Relaxed surfaces of Sn2Mg3Sb3KO15 (P-3)

Miller indices refer to the conventional cell with roughly a = 5.3 Å, c = 24.5 Å. A slab's termination, or an adsorbate's site, needn't be the most stable one. Unless it was free, the lattice is the bulk crystal's, which may come from another functional.

A (0001) slab (2 K, 6 Mg, 30 O, 6 Sb and 4 Sn atoms), relaxed in r2SCAN+rVV10:
48
Lattice="5.2512 0 0 -2.6256 4.5476 0 0 0 38.9102" pbc="T T F"
K 0 3.032 7.9
O 1.586 0.302 9.23
O 4.196 1.223 9.23
O 2.094 3.023 9.23
Sb 0 0 10.353
Sb 2.626 1.516 10.393
O 3.543 0.042 11.418
O 0.891 1.459 11.418
O 3.443 3.047 11.418
Mg 0 3.032 12.608
O 1.849 0.065 13.782
O 4.27 1.569 13.782
O 1.757 2.914 13.782
Sn 0 0 14.556
Sb 2.626 1.516 14.899
O 3.637 0.132 15.963
O 0.922 1.332 15.963
O 3.318 3.083 15.963
Mg 0 3.032 16.775
Mg 0 0 17.486
O -0.793 1.679 18.309
O 1.567 3.021 18.309
O -0.775 4.394 18.309
Sn 2.626 1.516 19.163
Sn 0 3.032 19.747
O 3.4 0.153 20.601
O 1.058 1.526 20.601
O 3.418 2.868 20.601
Mg 0 0 21.424
Mg 2.626 1.516 22.135
O -0.693 1.464 22.947
O 1.704 3.216 22.947
O -1.011 4.415 22.947
Sb 0 3.032 24.011
Sn 0 0 24.355
O 0.868 1.634 25.129
O -1.645 2.979 25.129
O 0.777 4.483 25.129
Mg 2.626 1.516 26.302
O -0.818 1.501 27.492
O 1.735 3.089 27.492
O -0.917 4.505 27.492
Sb 0 3.032 28.518
Sb 0 0 28.557
O 0.532 1.525 29.68
O -1.571 3.325 29.68
O 1.039 4.246 29.68
K 2.626 1.516 31.01

A (0001) slab (4 K, 12 Mg, 60 O, 12 Sb and 8 Sn atoms), relaxed in r2SCAN+rVV10 with the first 50 atoms held:
96
Lattice="5.2512 0 0 -2.6256 4.5476 0 0 0 63.1177" pbc="T T F"
Sn 2.626 1.516 19.16
Sn 0 3.032 19.751
O 3.402 0.155 20.601
O 1.059 1.524 20.601
O 3.416 2.869 20.601
Mg 0 0 21.421
Mg 2.626 1.516 22.125
O -0.695 1.461 22.934
O 1.708 3.215 22.934
O -1.013 4.419 22.934
Sb 0 3.032 23.995
Sn 0 0 24.35
O 0.872 1.635 25.117
O -1.645 2.975 25.117
O 0.773 4.485 25.117
Mg 2.626 1.516 26.284
O -0.819 1.49 27.461
O 1.745 3.094 27.461
O -0.926 4.512 27.461
Sb 0 3.032 28.457
Sb 0 0 28.555
O 0.545 1.539 29.652
O -1.565 3.306 29.652
O 1.02 4.25 29.652
K 2.626 1.516 31.13
K 0 3.032 31.988
O 1.606 0.298 33.465
O 4.19 1.242 33.465
O 2.081 3.008 33.465
Sb 0 0 34.563
Sb 2.626 1.516 34.661
O 3.552 0.036 35.657
O 0.881 1.454 35.657
O 3.444 3.058 35.657
Mg 0 3.032 36.834
O 1.852 0.062 38.001
O 4.271 1.573 38.001
O 1.753 2.912 38.001
Sn 0 0 38.768
Sb 2.626 1.516 39.123
O 3.638 0.129 40.183
O 0.918 1.332 40.183
O 3.321 3.087 40.183
Mg 0 3.032 40.992
Mg 0 0 41.697
O -0.79 1.679 42.516
O 1.567 3.024 42.516
O -0.776 4.392 42.516
Sn 2.626 1.516 43.367
Sn 0 3.032 43.958
K 0 3.032 7.908
O 1.586 0.302 9.24
O 4.197 1.223 9.24
O 2.094 3.023 9.24
Sb 0 0 10.362
Sb 2.626 1.516 10.402
O 3.542 0.042 11.427
O 0.891 1.459 11.427
O 3.444 3.047 11.427
Mg 0 3.032 12.615
O 1.849 0.065 13.788
O 4.271 1.569 13.788
O 1.757 2.914 13.788
Sn 0 0 14.56
Sb 2.626 1.516 14.904
O 3.637 0.132 15.968
O 0.922 1.332 15.968
O 3.318 3.083 15.968
Mg 0 3.032 16.778
Mg 0 0 17.491
O -0.791 1.68 18.31
O 1.566 3.022 18.31
O -0.775 4.393 18.31
O 3.401 0.155 44.807
O 1.059 1.525 44.807
O 3.417 2.868 44.807
Mg 0 0 45.627
Mg 2.626 1.516 46.34
O -0.693 1.465 47.15
O 1.704 3.216 47.15
O -1.011 4.415 47.15
Sb 0 3.032 48.214
Sn 0 0 48.557
O 0.869 1.634 49.33
O -1.645 2.979 49.33
O 0.777 4.483 49.33
Mg 2.626 1.516 50.502
O -0.818 1.501 51.69
O 1.735 3.089 51.69
O -0.917 4.506 51.69
Sb 0 3.032 52.716
Sb 0 0 52.755
O 0.532 1.525 53.878
O -1.571 3.325 53.878
O 1.039 4.246 53.878
K 2.626 1.516 55.21
